Relaxed structures: Fm-3m YSe(100) on I4/mmm HfH2(101)

3 cells of YSe(100) on 5 of HfH2(101), with [001] along [10-1]; the film is strained by +0.1% and −3.9% in the plane and +0.5% along its normal. The learned potential PET-MAD placed the film on the substrate, for up to three pairs of terminations. DFT then relaxed up to 6 Å on each side of the interface, with the rest of the substrate held and the rest of the film rigid, and the same atoms of each slab alone.

The interface (40 H, 20 Hf, 15 Se and 15 Y atoms), relaxed in r2SCAN+rVV10:
90
Lattice="-4.6813 2.9256 0 -6.9117 -5.8513 0 0 0 38.4" pbc="T T F"
H -5.922 -4.435 7.337
H -7.349 -1.51 7.337
H -4.094 -1.51 7.337
H -5.52 1.416 7.337
H -2.265 1.416 7.337
Hf -7.522 -3.441 8.148
Hf -4.267 -3.441 8.148
Hf -5.694 -0.515 8.148
Hf -2.439 -0.515 8.148
Hf -3.865 2.41 8.148
H -9.168 -2.415 8.834
H -5.913 -2.415 8.834
H -7.34 0.511 8.834
H -4.085 0.511 8.834
H -0.83 0.511 8.834
H -7.753 -3.295 10.165
H -4.498 -3.295 10.165
H -5.925 -0.37 10.165
H -2.67 -0.369 10.165
H -4.096 2.556 10.165
Hf -9.382 -2.277 10.901
Hf -6.128 -2.277 10.901
Hf -2.873 -2.277 10.901
Hf -4.299 0.648 10.901
Hf -1.044 0.648 10.901
H -6.324 -4.187 11.57
H -7.75 -1.261 11.57
H -4.495 -1.261 11.57
H -5.922 1.664 11.57
H -2.667 1.664 11.57
H -8.154 -5.071 12.898
H -9.621 -2.108 12.931
H -3.12 -2.124 12.93
H -4.496 0.779 12.897
H -6.4 -2.098 12.951
Hf -9.776 -4.025 13.566
Hf -6.571 -3.984 13.607
Hf -8.044 -1.069 13.644
Hf -4.777 -1.119 13.607
Hf -1.462 -1.146 13.568
H -11.401 -3.003 14.176
H -3.096 -0.132 14.175
H -8.187 -2.966 14.37
H -4.968 -2.991 14.431
H -6.401 -0.11 14.368
H -10.009 -3.849 15.59
H -1.717 -0.996 15.589
H -6.692 -3.839 15.66
H -4.954 -1.058 15.659
H -8.142 -0.999 15.704
Hf -3.35 0.096 16.12
Hf -0.114 0.067 16.126
Hf -8.391 -2.954 16.416
Hf -6.498 0.082 16.413
Hf -5.045 -2.935 16.59
H -1.694 0.946 16.918
H -4.834 1.128 16.92
H -10.081 -2.03 17.128
H -3.387 -1.73 17.126
H -6.718 -1.884 17.156
Y -6.504 -5.349 19.239
Y -3.509 -0.569 19.242
Y -7.33 -1.51 19.308
Se -8.883 -3.923 19.518
Se -4.999 -2.966 19.488
Se -5.836 0.941 19.513
Se -6.587 -5.37 22.311
Se -7.381 -1.48 22.327
Se -3.535 -0.492 22.311
Y -8.928 -3.906 22.379
Y -5.039 -2.944 22.394
Y -5.878 0.971 22.379
Y -6.58 -5.374 25.278
Se -8.92 -3.911 25.278
Se -5.056 -2.936 25.278
Y -7.397 -1.473 25.278
Y -3.532 -0.498 25.278
Se -5.873 0.965 25.278
Se -6.58 -5.377 28.07
Se -7.397 -1.476 28.07
Se -3.533 -0.501 28.07
Y -8.92 -3.916 28.252
Y -5.055 -2.941 28.252
Y -5.872 0.96 28.252
Y -6.579 -5.375 30.803
Y -7.396 -1.474 30.803
Y -3.531 -0.499 30.803
Se -8.919 -3.911 31.249
Se -5.055 -2.936 31.249
Se -5.872 0.965 31.249

The strained slab of Fm-3m YSe(100) alone (15 Se and 15 Y atoms), relaxed in r2SCAN+rVV10:
30
Lattice="-4.6813 2.9256 0 -6.9117 -5.8513 0 0 0 25.6" pbc="T T F"
Se -8.911 -3.91 6.711
Se -5.047 -2.935 6.711
Se -5.864 0.966 6.711
Y -6.571 -5.373 7.248
Y -7.388 -1.472 7.247
Y -3.523 -0.497 7.247
Y -8.911 -3.91 9.705
Y -5.047 -2.935 9.705
Y -5.864 0.966 9.705
Se -6.571 -5.373 10.011
Se -7.388 -1.472 10.011
Se -3.523 -0.497 10.011
Y -6.571 -5.371 12.807
Se -8.911 -3.909 12.807
Se -5.047 -2.933 12.807
Y -7.388 -1.471 12.807
Y -3.523 -0.495 12.807
Se -5.864 0.968 12.807
Se -6.571 -5.375 15.598
Se -7.388 -1.474 15.598
Se -3.524 -0.499 15.598
Y -8.911 -3.914 15.78
Y -5.046 -2.939 15.78
Y -5.863 0.962 15.78
Y -6.57 -5.373 18.331
Y -7.386 -1.472 18.331
Y -3.522 -0.497 18.331
Se -8.91 -3.909 18.777
Se -5.046 -2.933 18.777
Se -5.863 0.967 18.777
